Relaxed structures: Fm-3m TaN(100) on I41/amd Mg2NF(001)

9 cells of TaN(100) on 5 of Mg2NF(001), with [01-1] along [120]; the film is strained by −0.2% and −0.2% in the plane and +0.4% along its normal. The learned potential PET-MAD placed the film on the substrate, for up to three pairs of terminations. DFT then relaxed up to 6 Å on each side of the interface, with the rest of the substrate held and the rest of the film rigid, and the same atoms of each slab alone.

The interface (40 F, 80 Mg, 94 N and 54 Ta atoms), relaxed in r2SCAN+rVV10:
268
Lattice="4.1561 8.3123 0 -8.3123 4.1561 0 0 0 44.8" pbc="T T F"
Mg -2.082 2.078 6.586
F -0.002 2.078 6.647
Mg -6.238 6.234 6.586
F -4.158 6.234 6.647
Mg -2.082 6.234 6.586
F -0.002 6.234 6.647
Mg 2.074 6.234 6.586
F -4.158 10.39 6.647
Mg -2.082 10.39 6.586
F -0.002 10.39 6.647
N -6.238 4.156 6.916
N -2.082 4.156 6.916
N 2.074 4.156 6.916
N -2.082 8.312 6.916
N 2.074 8.312 6.916
Mg -4.159 4.154 7.174
Mg -0.003 4.154 7.174
Mg -4.159 8.31 7.174
Mg -0.003 8.31 7.174
Mg 4.153 8.31 7.174
Mg -6.236 4.155 9.013
Mg -2.08 4.155 9.013
Mg 2.076 4.155 9.013
Mg -2.08 8.312 9.013
Mg 2.076 8.312 9.013
F -2.08 2.076 9.446
N -4.158 4.156 9.389
N -0.002 4.156 9.389
F -6.236 6.233 9.446
F -2.079 6.233 9.446
F 2.077 6.233 9.446
N -4.158 8.312 9.389
N -0.001 8.312 9.389
N 4.155 8.312 9.389
F -2.08 10.389 9.446
Mg -0.002 2.077 9.778
Mg -4.158 6.234 9.778
Mg -0.002 6.233 9.778
Mg -4.158 10.39 9.778
Mg -0.002 10.39 9.778
Mg 0 0 11.52
Mg -4.156 4.156 11.52
Mg 0 4.156 11.52
Mg -4.156 8.312 11.52
Mg 0 8.312 11.52
N -4.156 2.078 11.889
N 0 2.078 11.889
F -6.234 4.156 11.889
F -2.078 4.156 11.889
F 2.078 4.156 11.889
N -4.156 6.234 11.889
N 0 6.234 11.889
F -2.078 8.312 11.889
F 2.078 8.312 11.889
N -4.156 10.39 11.889
Mg -2.078 2.078 12.258
Mg -6.234 6.234 12.258
Mg -2.078 6.234 12.258
Mg 2.078 6.234 12.258
Mg -2.078 10.39 12.258
Mg -4.156 2.078 14.017
Mg 0 2.078 14.017
Mg -4.156 6.234 14.017
Mg 0 6.234 14.017
Mg -4.156 10.39 14.017
F 0 0 14.385
N -2.078 2.078 14.385
F -4.156 4.156 14.385
F 0 4.156 14.385
N -6.234 6.234 14.385
N -2.078 6.234 14.385
N 2.078 6.234 14.385
F -4.156 8.312 14.385
F 0 8.312 14.385
N -2.078 10.39 14.385
Mg -6.234 4.156 14.754
Mg -2.078 4.156 14.754
Mg 2.078 4.156 14.754
Mg -2.078 8.312 14.754
Mg 2.078 8.312 14.754
Mg -2.078 2.078 16.513
Mg -6.234 6.234 16.513
Mg -2.078 6.234 16.513
Mg 2.078 6.234 16.513
Mg -2.078 10.39 16.513
F -4.156 2.078 16.882
F 0 2.078 16.882
N -6.234 4.156 16.882
N -2.078 4.156 16.882
N 2.078 4.156 16.882
F -4.156 6.234 16.882
F 0 6.234 16.882
N -2.078 8.312 16.882
N 2.078 8.312 16.882
F -4.156 10.39 16.882
Mg 0 0 17.251
Mg -4.156 4.156 17.251
Mg 0 4.156 17.251
Mg -4.156 8.312 17.251
Mg 0 8.312 17.251
Mg -6.234 4.156 19.01
Mg -2.078 4.156 19.01
Mg 2.078 4.156 19.01
Mg -2.078 8.312 19.01
Mg 2.078 8.312 19.01
N 0 0 19.379
F -2.078 2.078 19.379
N -4.156 4.156 19.379
N 0 4.156 19.379
F -6.234 6.234 19.379
F -2.078 6.234 19.379
F 2.078 6.234 19.379
N -4.156 8.312 19.379
N 0 8.312 19.379
F -2.078 10.39 19.379
Mg -4.156 2.078 19.747
Mg 0 2.078 19.747
Mg -4.156 6.234 19.747
Mg 0 6.234 19.747
Mg -4.156 10.39 19.747
Mg -8.311 4.156 21.503
Mg -4.166 4.165 21.545
Mg 0.01 8.303 21.546
Mg -0.008 4.14 21.552
Mg -4.146 8.329 21.554
N 0.033 6.215 21.835
N -4.186 6.252 21.831
N -0.033 2.047 21.901
N -4.155 2.078 21.858
F 2.078 4.157 21.944
N -4.124 10.424 21.9
F -2.091 4.126 21.988
F -6.237 4.185 22.002
F -2.063 8.34 21.967
F 2.082 8.284 22.018
Mg -2.077 6.237 22.131
Mg -6.282 6.255 22.25
Mg -2.086 2.031 22.253
Mg 2.129 6.214 22.256
Mg -2.07 10.436 22.253
Mg -0.022 6.124 23.949
Mg -4.131 6.344 23.942
Mg -4.157 2.078 23.997
F -4.183 4.219 23.982
F 0.027 8.25 23.987
F -4.084 8.352 24.017
F -0.085 4.118 24.053
Mg -0.079 2.096 24.193
N -2.078 6.232 24.192
Mg -4.071 10.376 24.199
N 2.128 6.155 24.409
N -6.281 6.316 24.396
N -1.976 10.485 24.45
N -2.179 1.99 24.454
Mg -2.236 4.164 24.492
Mg -1.915 8.302 24.522
Mg -6.15 4.284 24.622
Mg 1.998 8.193 24.621
Mg -6.217 8.311 24.591
F 0.002 0.007 24.704
N -0.501 2.172 26.731
N -6.143 4.623 26.733
N 2.002 7.867 26.729
N -3.656 10.32 26.712
N -3.397 3.531 26.781
N 0.762 4.868 26.818
N -4.912 7.616 26.795
N -0.738 8.968 26.78
Ta -2.544 1.66 26.931
Ta -1.618 10.829 26.929
Ta 2.603 5.805 26.978
N -2.057 6.251 27.026
Ta -6.753 6.682 26.988
Ta 0.004 0.011 27.114
Ta -1.157 4.287 27.245
Ta -4.063 5.451 27.219
Ta -0.062 7.048 27.216
Ta -2.998 8.205 27.229
Ta -0.767 2.114 29.031
Ta -3.533 3.41 29.039
Ta -6.242 4.897 29.008
Ta 2.046 7.582 29.011
Ta -0.677 9.049 29.042
Ta -3.431 10.358 29.026
Ta 0.711 4.836 29.096
Ta -4.889 7.653 29.089
Ta -2.132 6.222 29.224
N -5.56 2.811 29.267
N 1.344 2.787 29.271
N 4.144 8.317 29.266
N -5.522 9.697 29.267
N 1.373 9.664 29.267
N -1.458 4.165 29.371
N -4.189 5.547 29.368
N -0.039 6.913 29.355
N -2.723 8.307 29.372
N -0.662 2.088 31.259
N -3.437 3.464 31.267
N -6.211 4.865 31.253
N 0.721 4.861 31.305
N -4.83 7.642 31.29
N 2.113 7.641 31.251
N -0.654 9.043 31.279
N -3.434 10.417 31.256
N -2.038 6.253 31.385
Ta -2.72 1.408 31.614
Ta -5.505 2.795 31.613
Ta -8.271 4.178 31.606
Ta -1.341 4.154 31.63
Ta -4.125 5.539 31.622
Ta -6.885 6.935 31.618
Ta 0.054 6.979 31.628
Ta -2.728 8.356 31.63
Ta -5.498 9.736 31.62
Ta -1.004 1.987 33.578
Ta -3.775 3.372 33.578
Ta -6.546 4.758 33.578
Ta 0.381 4.758 33.578
Ta -2.39 6.143 33.578
Ta -5.16 7.529 33.578
Ta 1.767 7.528 33.578
Ta -1.004 8.914 33.578
Ta -3.775 10.299 33.578
N 1.063 2.676 33.8
N -1.708 4.061 33.8
N -4.479 5.446 33.8
N 2.448 5.446 33.8
N -0.323 6.832 33.8
N -3.093 8.217 33.8
N 3.834 8.217 33.8
N 1.063 9.603 33.8
N -1.708 10.988 33.8
N -0.96 2.011 35.799
N -3.73 3.396 35.799
N -6.501 4.782 35.799
N 0.426 4.782 35.799
N -2.345 6.167 35.799
N -5.116 7.552 35.799
N 1.811 7.552 35.799
N -0.96 8.938 35.799
N -3.73 10.323 35.799
Ta 1.118 2.702 36.053
Ta -1.653 4.087 36.053
Ta -4.424 5.473 36.053
Ta 2.503 5.473 36.053
Ta -0.267 6.858 36.053
Ta -3.038 8.243 36.053
Ta 3.889 8.243 36.053
Ta 1.118 9.629 36.053
Ta -1.653 11.014 36.053
Ta -1.009 1.977 37.978
Ta -3.78 3.363 37.978
Ta -6.551 4.748 37.978
Ta 0.376 4.748 37.978
Ta -2.394 6.134 37.978
Ta -5.165 7.519 37.978
Ta 1.762 7.519 37.978
Ta -1.009 8.904 37.978
Ta -3.78 10.29 37.978
N 1.071 2.671 38.342
N -1.7 4.056 38.342
N -4.471 5.442 38.342
N 2.456 5.442 38.342
N -0.315 6.827 38.342
N -3.085 8.213 38.342
N 3.842 8.213 38.342
N 1.071 9.598 38.342
N -1.7 10.983 38.342

The strained slab of Fm-3m TaN(100) alone (54 N and 54 Ta atoms), relaxed in r2SCAN+rVV10:
108
Lattice="4.1561 8.3123 0 -8.3123 4.1561 0 0 0 25.6" pbc="T T F"
N -0.44 2.201 6.967
N -3.211 3.588 6.966
N -5.98 4.968 6.967
N 0.947 4.968 6.967
N -1.826 6.357 6.966
N -4.596 7.744 6.966
N 2.331 7.745 6.966
N -0.439 9.124 6.966
N -3.211 10.513 6.966
Ta -2.515 1.508 7.357
Ta -5.287 2.893 7.356
Ta -8.057 4.279 7.357
Ta -1.13 4.279 7.357
Ta -3.9 5.662 7.357
Ta -6.671 7.051 7.356
Ta 0.255 7.051 7.356
Ta -2.516 8.434 7.357
Ta -5.286 9.82 7.357
Ta -0.471 2.192 9.282
Ta -3.24 3.578 9.282
Ta -6.011 4.963 9.281
Ta 0.915 4.963 9.281
Ta -1.856 6.349 9.282
Ta -4.625 7.734 9.281
Ta 2.302 7.733 9.282
Ta -0.469 9.119 9.281
Ta -3.242 10.505 9.282
N -2.547 1.5 9.514
N -5.318 2.885 9.514
N -8.089 4.271 9.515
N -1.162 4.271 9.514
N -3.933 5.656 9.514
N -6.704 7.041 9.513
N 0.223 7.04 9.513
N -2.547 8.427 9.514
N -5.318 9.812 9.514
N -0.424 2.207 11.504
N -3.193 3.593 11.503
N -5.965 4.979 11.504
N 0.962 4.979 11.504
N -1.809 6.364 11.503
N -4.579 7.749 11.503
N 2.349 7.749 11.504
N -0.423 9.135 11.504
N -3.194 10.52 11.503
Ta -2.485 1.524 11.857
Ta -5.254 2.903 11.856
Ta -8.026 4.29 11.857
Ta -1.099 4.29 11.857
Ta -3.87 5.68 11.856
Ta -6.639 7.059 11.856
Ta 0.288 7.059 11.856
Ta -2.484 8.446 11.857
Ta -5.256 9.836 11.856
Ta -0.765 2.097 13.808
Ta -3.536 3.483 13.808
Ta -6.306 4.868 13.808
Ta 0.621 4.868 13.808
Ta -2.15 6.253 13.808
Ta -4.921 7.639 13.808
Ta 2.006 7.639 13.808
Ta -0.765 9.024 13.808
Ta -3.535 10.41 13.808
N 1.302 2.786 14.03
N -1.468 4.171 14.03
N -4.239 5.557 14.03
N 2.688 5.557 14.03
N -0.083 6.942 14.03
N -2.854 8.328 14.03
N 4.073 8.328 14.03
N 1.302 9.713 14.03
N -1.468 11.098 14.03
N -0.72 2.121 16.029
N -3.491 3.507 16.029
N -6.262 4.892 16.029
N 0.665 4.892 16.029
N -2.106 6.277 16.029
N -4.876 7.663 16.029
N 2.051 7.663 16.029
N -0.72 9.048 16.029
N -3.491 10.434 16.029
Ta -0.028 0.042 16.283
Ta -2.799 1.427 16.283
Ta -5.57 2.812 16.283
Ta 1.357 2.812 16.283
Ta -1.413 4.198 16.283
Ta -4.184 5.583 16.283
Ta 2.743 5.583 16.283
Ta -0.028 6.968 16.283
Ta -2.799 8.354 16.283
Ta -0.77 2.088 18.208
Ta -3.54 3.473 18.208
Ta -6.311 4.859 18.208
Ta 0.616 4.859 18.208
Ta -2.155 6.244 18.208
Ta -4.926 7.629 18.208
Ta 2.001 7.629 18.208
Ta -0.77 9.015 18.208
Ta -3.54 10.4 18.208
N 1.31 2.781 18.573
N -1.46 4.167 18.573
N -4.231 5.552 18.573
N 2.696 5.552 18.573
N -0.075 6.938 18.573
N -2.846 8.323 18.573
N 4.081 8.323 18.573
N 1.31 9.708 18.573
N -1.46 11.094 18.573
